Relaxed crystal structures

Ba2Gd2O5 (P4mm), relaxed in r2SCAN:
{"group": "P4mm", "cell": {"a": 4.452, "c": 8.591}, "sites": [["Ba", "1a", 0, 0, 0], ["Ba", "1a", 0, 0, 0.4594], ["Gd", "1b", 0.5, 0.5, 0.1974], ["Gd", "1b", 0.5, 0.5, 0.6958], ["O", "1b", 0.5, 0.5, 0.9467], ["O", "2c", 0.5, 0, 0.2131], ["O", "2c", 0.5, 0, 0.6284]]}

CaGd2BeO5 (Pna21), relaxed in r2SCAN:
{"group": "Pna2_1", "cell": {"a": 9.281, "b": 6.368, "c": 7.025}, "sites": [["Ca", "4a", 0.1761, 0.0805, 0], ["Gd", "4a", 0.0226, 0.5971, 0.2348], ["Gd", "4a", 0.1724, 0.0722, 0.4535], ["Be", "4a", 0.104, 0.8062, 0.7328], ["O", "4a", 0.0107, 0.0213, 0.7309], ["O", "4a", 0.0722, 0.6841, 0.9261], ["O", "4a", 0.0728, 0.6926, 0.5362], ["O", "4a", 0.2204, 0.3605, 0.2326], ["O", "4a", 0.2244, 0.3347, 0.7341]]}
